Relaxed structures: Bi2AsS2

Films of Bi2AsS2 with (010) faces were cut to different thicknesses. Each has the bulk's composition, and bare surfaces. Indices refer to the conventional cell of the ordered crystal (C2/m). The in-plane lattice was held at the bulk's, and all atoms relaxed.

Bi2AsS2 (C2/m), relaxed in HSE06:
{"group": "C2/m", "cell": {"a": 10.944, "b": 4.06, "c": 12.841, "beta": 112.98}, "sites": [["As", "4i", 0.1145, 0, 0.0092], ["Bi", "4i", 0.0907, 0, 0.3975], ["Bi", "4i", 0.2228, 0.5, 0.1655], ["S", "4i", 0.0305, 0.5, 0.2386], ["S", "4i", 0.1673, 0.5, 0.5755]]}

The (010) surface of Bi2AsS2 (C2/m), 4.0 Å film, relaxed in HSE06:
20
Lattice="12.8466 0.0386 0 -4.3044 10.0705 0 0 0 15.024" pbc="T T F"
As 10.692 3.838 6.288
As -2.15 6.271 6.288
S 6.647 1.681 6.608
S 1.895 8.428 6.608
S 2.93 0.011 6.691
Bi 0.519 3.093 6.69
Bi 8.023 7.016 6.69
S 5.612 10.098 6.691
Bi 5.931 4.137 6.872
Bi 2.611 5.972 6.872
Bi 4.763 0.937 8.152
Bi 3.779 9.172 8.152
Bi 10.175 1.981 8.334
S 0.778 5.046 8.333
S 7.764 5.063 8.333
Bi -1.633 8.128 8.334
S 4.047 3.393 8.416
S 4.495 6.716 8.416
As 0.002 1.236 8.736
As 8.54 8.873 8.736

The (010) surface of Bi2AsS2 (C2/m), 4.0 Å film, relaxed in PBEsol:
20
Lattice="12.4753 -0.0059 0 -4.2141 9.8309 0 0 0 15.024" pbc="T T F"
As 10.406 3.689 6.117
As -2.145 6.136 6.117
S 2.733 0.012 6.568
S 6.562 1.601 6.621
S 1.699 8.224 6.621
S 5.528 9.813 6.568
Bi 0.579 2.945 6.809
Bi 7.682 6.88 6.809
Bi 5.787 4.066 6.948
Bi 2.474 5.759 6.948
Bi 4.581 0.844 8.076
Bi 3.68 8.981 8.076
Bi 9.789 1.965 8.214
Bi -1.528 7.86 8.214
S 3.806 3.309 8.403
S 4.455 6.516 8.403
S 0.626 4.928 8.456
S 7.635 4.897 8.456
As -0.038 1.221 8.907
As 8.299 8.604 8.907

The (010) surface of Bi2AsS2 (C2/m), 4.0 Å film, relaxed in r2SCAN:
20
Lattice="12.8874 0.054 0 -4.306 10.0997 0 0 0 15.024" pbc="T T F"
As 10.732 3.871 6.276
As -2.151 6.283 6.276
S 6.698 1.691 6.633
S 1.884 8.463 6.633
S 2.926 0.017 6.671
Bi 0.53 3.105 6.699
Bi 8.052 7.049 6.699
S 5.655 10.137 6.671
Bi 5.968 4.16 6.877
Bi 2.613 5.993 6.877
Bi 4.766 0.944 8.147
Bi 3.815 9.21 8.147
Bi 10.205 1.999 8.325
Bi -1.623 8.155 8.325
S 4.037 3.413 8.391
S 0.773 5.066 8.353
S 7.808 5.087 8.353
S 4.545 6.741 8.391
As 0.002 1.233 8.748
As 8.579 8.921 8.748

The (010) surface of Bi2AsS2 (C2/m), 6.1 Å film, relaxed in HSE06:
30
Lattice="12.8466 0.0386 0 -4.3044 10.0705 0 0 0 17.0479" pbc="T T F"
As 10.392 3.999 6.146
As -1.85 6.11 6.146
S 7.172 1.658 6.407
S 1.37 8.451 6.407
S 3.029 0.555 6.62
Bi 6.297 3.852 6.618
Bi 2.246 6.257 6.618
S 5.513 9.554 6.62
Bi 1.37 2.394 7.016
Bi 7.172 7.715 7.016
Bi 4.766 0.693 8.524
As 12.331 1.117 8.524
Bi 9.678 2.689 8.524
S 4.529 3.379 8.524
S 7.934 4.711 8.524
S 0.609 5.398 8.524
S 4.014 6.73 8.524
Bi -1.136 7.42 8.524
As -3.789 8.992 8.524
Bi 3.776 9.416 8.524
Bi 1.37 2.394 10.032
Bi 7.172 7.715 10.032
S 3.029 0.555 10.428
Bi 6.297 3.852 10.43
Bi 2.246 6.257 10.43
S 5.513 9.554 10.428
S 7.172 1.658 10.641
S 1.37 8.451 10.641
As 10.392 3.999 10.902
As -1.85 6.11 10.902

The (010) surface of Bi2AsS2 (C2/m), 6.1 Å film, relaxed in PBEsol:
30
Lattice="12.4753 -0.0059 0 -4.2141 9.8309 0 0 0 17.0479" pbc="T T F"
As 10.033 3.829 6.149
As -1.772 5.996 6.149
S 6.877 1.565 6.457
S 1.384 8.26 6.457
S 2.842 0.494 6.606
Bi 6.024 3.807 6.616
Bi 2.237 6.018 6.616
S 5.419 9.331 6.606
Bi 1.193 2.376 6.987
Bi 7.068 7.449 6.987
Bi 4.618 0.656 8.524
As 11.825 1.009 8.524
Bi 9.303 2.53 8.524
S 4.24 3.331 8.524
S 7.691 4.647 8.524
S 0.57 5.178 8.524
S 4.021 6.494 8.524
Bi -1.042 7.295 8.524
As -3.564 8.816 8.524
Bi 3.643 9.169 8.524
Bi 1.193 2.376 10.061
Bi 7.068 7.449 10.061
S 2.842 0.494 10.442
Bi 6.024 3.807 10.432
Bi 2.237 6.018 10.432
S 5.419 9.331 10.442
S 6.877 1.565 10.591
S 1.384 8.26 10.591
As 10.033 3.829 10.899
As -1.772 5.996 10.899

The (010) surface of Bi2AsS2 (C2/m), 6.1 Å film, relaxed in r2SCAN:
30
Lattice="12.8874 0.054 0 -4.306 10.0997 0 0 0 17.0479" pbc="T T F"
As 10.431 4.028 6.137
As -1.85 6.126 6.137
S 7.168 1.663 6.403
S 1.413 8.491 6.403
S 3.034 0.574 6.601
Bi 6.303 3.874 6.604
Bi 2.278 6.28 6.604
S 5.548 9.58 6.601
Bi 1.359 2.413 7.006
Bi 7.223 7.741 7.006
Bi 4.772 0.706 8.524
As 12.362 1.132 8.524
Bi 9.722 2.711 8.524
S 4.523 3.407 8.524
S 7.956 4.74 8.524
S 0.625 5.414 8.524
S 4.059 6.747 8.524
Bi -1.14 7.442 8.524
As -3.781 9.021 8.524
Bi 3.809 9.448 8.524
Bi 1.359 2.413 10.042
Bi 7.223 7.741 10.042
S 3.034 0.574 10.447
Bi 6.303 3.874 10.444
Bi 2.278 6.28 10.444
S 5.548 9.58 10.447
S 7.168 1.663 10.644
S 1.413 8.491 10.644
As 10.431 4.028 10.911
As -1.85 6.126 10.911

The (010) surface of Bi2AsS2 (C2/m), 8.1 Å film, relaxed in HSE06:
40
Lattice="12.8466 0.0386 0 -4.3044 10.0705 0 0 0 19.0719" pbc="T T F"
As 10.772 3.87 5.996
As -2.229 6.239 5.996
S 2.386 0.77 6.271
S 6.156 9.339 6.271
S 6.477 1.687 6.359
S 2.066 8.422 6.359
Bi 5.875 4.056 6.844
Bi 2.668 6.053 6.844
Bi 0.671 2.859 6.981
Bi 7.871 7.251 6.981
Bi 4.372 0.881 7.783
Bi 4.17 9.228 7.783
Bi 9.682 2.835 8.258
Bi -1.14 7.274 8.258
S 4.026 3.4 8.474
S 7.791 4.787 8.453
S 0.751 5.322 8.453
S 4.516 6.709 8.474
As 12.317 1.204 8.799
As -3.775 8.905 8.799
As -1.622 3.87 10.273
As 10.165 6.239 10.273
S 2.904 0.286 10.618
S 6.668 1.674 10.598
S 1.874 8.435 10.598
S 5.639 9.823 10.618
Bi 1.012 2.239 10.814
Bi 7.53 7.87 10.814
Bi 6.322 4.193 11.289
Bi 2.22 5.916 11.289
Bi 10.023 2.215 12.091
Bi -1.481 7.894 12.091
Bi 4.82 1.017 12.228
Bi 3.722 9.092 12.228
S 4.218 3.387 12.713
S 4.324 6.722 12.713
S 8.308 4.304 12.801
S 0.234 5.805 12.801
As -0.077 1.204 13.076
As 8.619 8.905 13.076

The (010) surface of Bi2AsS2 (C2/m), 8.1 Å film, relaxed in PBEsol:
40
Lattice="12.4753 -0.0059 0 -4.2141 9.8309 0 0 0 19.0719" pbc="T T F"
As 10.508 3.715 5.973
As -2.247 6.11 5.973
S 2.349 0.431 6.47
S 6.442 1.589 6.483
S 1.819 8.236 6.483
S 5.912 9.394 6.47
Bi 5.694 3.95 6.923
Bi 2.567 5.875 6.923
Bi 0.78 2.677 7.028
Bi 7.482 7.148 7.028
Bi 4.357 0.689 7.979
Bi 3.905 9.136 7.979
Bi 9.377 2.661 8.223
Bi -1.116 7.164 8.223
S 3.802 3.27 8.544
S 7.591 4.727 8.538
S 0.67 5.098 8.538
S 4.459 6.555 8.544
As 11.907 1.112 8.834
As -3.645 8.713 8.834
As -1.538 3.797 10.238
As 9.799 6.028 10.238
S 2.777 0.182 10.534
S 6.566 1.639 10.528
S 1.695 8.186 10.528
S 5.484 9.643 10.534
Bi 0.991 2.249 10.849
Bi 7.27 7.576 10.849
Bi 6.012 4.22 11.093
Bi 2.25 5.605 11.093
Bi 9.589 2.233 12.044
Bi -1.328 7.592 12.044
Bi 4.674 0.96 12.149
Bi 3.587 8.865 12.149
S 3.926 3.321 12.588
S 8.019 4.479 12.602
S 0.242 5.346 12.602
S 4.335 6.504 12.588
As -0.14 1.195 13.099
As 8.401 8.63 13.099

The (010) surface of Bi2AsS2 (C2/m), 8.1 Å film, relaxed in r2SCAN:
40
Lattice="12.8874 0.054 0 -4.306 10.0997 0 0 0 19.0719" pbc="T T F"
As 10.817 3.903 5.996
As -2.236 6.25 5.996
S 2.437 0.728 6.309
S 6.145 9.426 6.309
S 6.555 1.688 6.404
S 2.026 8.466 6.404
Bi 5.906 4.062 6.854
Bi 2.676 6.092 6.854
Bi 0.723 2.839 6.969
Bi 7.858 7.315 6.969
Bi 4.428 0.858 7.839
Bi 4.153 9.296 7.839
Bi 9.721 2.85 8.26
Bi -1.14 7.303 8.26
S 4.041 3.405 8.494
S 7.821 4.83 8.467
S 0.761 5.323 8.467
S 4.54 6.749 8.494
As 12.366 1.219 8.776
As -3.785 8.934 8.776
As -1.632 3.884 10.296
As 10.213 6.269 10.296
S 2.914 0.274 10.605
S 6.693 1.699 10.578
S 1.888 8.455 10.578
S 5.668 9.88 10.605
Bi 1.013 2.254 10.812
Bi 7.568 7.9 10.812
Bi 6.306 4.246 11.233
Bi 2.275 5.908 11.233
Bi 10.011 2.265 12.102
Bi -1.43 7.889 12.102
Bi 4.829 1.042 12.218
Bi 3.753 9.112 12.218
S 4.179 3.416 12.668
S 4.402 6.738 12.668
S 8.298 4.376 12.763
S 0.284 5.778 12.763
As -0.083 1.201 13.076
As 8.664 8.953 13.076
